Relaxed structures: Cu(111) on SiO2(100) (rutile structure)

The metal film is strained to fit the substrate, and the learned potential PET-MAD placed it. DFT then relaxed the substrate's upper half and the film's two nearest planes, with the rest of the film rigid.

The interface (40 Cu, 40 O and 20 Si atoms), relaxed in r2SCAN+rVV10:
100
Lattice="-4.1754 -5.3358 0 8.3508 -2.6679 0 0 0 27.7143" pbc="T T F"
O 0.577 -6.671 5.5
O 4.752 -6.671 5.5
O 0.577 -4.003 5.5
O 4.752 -4.003 5.5
O 0.577 -1.336 5.5
Si -4.075 -5.337 6.406
Si 0.1 -5.337 6.406
Si 4.275 -5.337 6.406
Si 0.1 -2.669 6.406
Si 4.276 -2.669 6.406
O 3.252 -6.67 7.15
O -0.924 -4.002 7.15
O 3.252 -4.002 7.15
O -0.924 -1.335 7.15
O 3.252 -1.335 7.15
O -2.939 -5.336 7.694
O 1.236 -5.336 7.694
O 5.412 -5.336 7.694
O 1.236 -2.669 7.694
O 5.412 -2.668 7.694
Si 2.095 -6.67 8.477
Si -2.08 -4.002 8.477
Si 2.095 -4.002 8.477
Si 6.271 -4.002 8.477
Si 2.095 -1.334 8.477
O -1.277 -5.336 9.29
O 2.899 -5.336 9.29
O -1.277 -2.668 9.29
O 2.899 -2.668 9.29
O 7.074 -2.668 9.29
O 0.815 -6.67 9.774
O 4.992 -6.67 9.776
O 0.816 -4.002 9.774
O 4.991 -4.002 9.775
O 0.817 -1.334 9.775
Si -4.172 -5.335 10.579
Si 0.002 -5.336 10.578
Si 4.179 -5.335 10.581
Si 0.003 -2.668 10.578
Si 4.178 -2.668 10.579
O 3.315 -6.668 11.353
O -0.861 -4.002 11.351
O 3.314 -4.001 11.355
O -0.859 -1.333 11.35
O 3.314 -1.335 11.354
O -3.016 -5.335 11.92
O 1.156 -5.336 11.913
O 5.333 -5.334 11.919
O 1.158 -2.668 11.916
O 5.332 -2.667 11.916
Si 2.177 -6.67 12.646
Si -1.992 -4.001 12.65
Si 2.174 -4.002 12.646
Si 6.358 -4.001 12.646
Si 2.178 -1.333 12.649
O -1.472 -5.338 13.537
O 2.686 -5.334 13.54
O -1.469 -2.666 13.532
O 2.685 -2.669 13.547
O 6.874 -2.664 13.533
Cu -0.744 -5.696 16.143
Cu 2.589 -2.773 16.125
Cu 3.431 -7.059 16.181
Cu 1.747 -5.187 16.159
Cu 4.264 -4.647 16.181
Cu 6.755 -4.124 16.199
Cu -2.445 -3.85 16.205
Cu 0.093 -3.304 16.177
Cu 5.086 -2.247 16.184
Cu 0.909 -0.912 16.198
Cu 0.648 -6.128 18.19
Cu 3.15 -5.602 18.196
Cu 5.658 -5.064 18.213
Cu -3.528 -4.802 18.214
Cu -1.018 -4.265 18.198
Cu 1.498 -3.726 18.185
Cu 3.982 -3.199 18.194
Cu 6.494 -2.662 18.205
Cu -0.188 -1.868 18.21
Cu 2.332 -1.328 18.187
Cu 2.049 -6.543 20.231
Cu 4.554 -6.01 20.231
Cu -2.126 -5.209 20.231
Cu 0.379 -4.676 20.231
Cu 2.884 -4.142 20.231
Cu 5.39 -3.609 20.231
Cu 7.895 -3.075 20.231
Cu -1.291 -2.808 20.231
Cu 1.214 -2.275 20.231
Cu 3.719 -1.741 20.231
Cu 3.441 -6.988 22.287
Cu -0.734 -5.654 22.287
Cu 1.771 -5.12 22.287
Cu 4.276 -4.587 22.287
Cu 6.781 -4.053 22.287
Cu -2.405 -3.786 22.287
Cu 0.101 -3.253 22.287
Cu 2.606 -2.719 22.287
Cu 5.111 -2.186 22.287
Cu 0.936 -0.852 22.287

The substrate's slab alone (40 O and 20 Si atoms), relaxed in r2SCAN+rVV10:
60
Lattice="-4.1754 -5.3358 0 8.3508 -2.6679 0 0 0 27.7143" pbc="T T F"
O 0.577 -6.671 5.5
O 4.752 -6.671 5.5
O 0.577 -4.003 5.5
O 4.752 -4.003 5.5
O 0.577 -1.336 5.5
Si -4.075 -5.337 6.406
Si 0.1 -5.337 6.406
Si 4.275 -5.337 6.406
Si 0.1 -2.669 6.406
Si 4.276 -2.669 6.406
O 3.252 -6.67 7.15
O -0.924 -4.002 7.15
O 3.252 -4.002 7.15
O -0.924 -1.335 7.15
O 3.252 -1.335 7.15
O -2.939 -5.336 7.694
O 1.236 -5.336 7.694
O 5.412 -5.336 7.694
O 1.236 -2.669 7.694
O 5.412 -2.668 7.694
Si 2.095 -6.67 8.477
Si -2.08 -4.002 8.477
Si 2.095 -4.002 8.477
Si 6.271 -4.002 8.477
Si 2.095 -1.334 8.477
O -1.277 -5.336 9.29
O 2.899 -5.336 9.29
O -1.277 -2.668 9.29
O 2.899 -2.668 9.29
O 7.074 -2.668 9.29
O 0.814 -6.67 9.773
O 4.99 -6.67 9.773
O 0.814 -4.002 9.773
O 4.99 -4.002 9.773
O 0.814 -1.334 9.773
Si -4.17 -5.336 10.579
Si 0.005 -5.336 10.579
Si 4.181 -5.336 10.579
Si 0.005 -2.668 10.579
Si 4.181 -2.668 10.579
O 3.317 -6.67 11.358
O -0.858 -4.002 11.358
O 3.317 -4.002 11.358
O -0.858 -1.334 11.358
O 3.317 -1.334 11.358
O -3.018 -5.336 11.911
O 1.158 -5.336 11.911
O 5.333 -5.336 11.911
O 1.158 -2.668 11.911
O 5.333 -2.668 11.911
Si 2.184 -6.67 12.65
Si -1.991 -4.002 12.65
Si 2.184 -4.002 12.65
Si 6.36 -4.002 12.65
Si 2.184 -1.334 12.65
O -1.511 -5.336 13.554
O 2.665 -5.336 13.554
O -1.511 -2.668 13.554
O 2.665 -2.668 13.554
O 6.84 -2.668 13.554

The strained film alone (40 Cu atoms), relaxed in r2SCAN+rVV10:
40
Lattice="-4.1754 -5.3358 0 8.3508 -2.6679 0 0 0 27.7143" pbc="T T F"
Cu 3.419 -7.053 15.885
Cu -0.756 -5.719 15.885
Cu 1.749 -5.185 15.885
Cu 4.254 -4.651 15.885
Cu 6.759 -4.118 15.885
Cu -2.426 -3.851 15.885
Cu 0.079 -3.317 15.885
Cu 2.584 -2.784 15.885
Cu 5.089 -2.25 15.885
Cu 0.914 -0.916 15.885
Cu 0.643 -6.147 17.914
Cu 3.148 -5.614 17.914
Cu 5.653 -5.08 17.914
Cu -3.533 -4.813 17.914
Cu -1.027 -4.28 17.914
Cu 1.478 -3.746 17.914
Cu 3.983 -3.213 17.914
Cu 6.489 -2.679 17.914
Cu -0.192 -1.879 17.914
Cu 2.313 -1.345 17.914
Cu 2.043 -6.579 19.955
Cu 4.549 -6.045 19.955
Cu -2.132 -5.245 19.955
Cu 0.373 -4.711 19.955
Cu 2.879 -4.177 19.955
Cu 5.384 -3.644 19.955
Cu 7.889 -3.11 19.955
Cu -1.297 -2.843 19.955
Cu 1.208 -2.31 19.955
Cu 3.714 -1.776 19.955
Cu 3.435 -7.023 22.011
Cu -0.74 -5.689 22.011
Cu 1.765 -5.156 22.011
Cu 4.27 -4.622 22.011
Cu 6.776 -4.089 22.011
Cu -2.41 -3.822 22.011
Cu 0.095 -3.288 22.011
Cu 2.6 -2.755 22.011
Cu 5.105 -2.221 22.011
Cu 0.93 -0.887 22.011
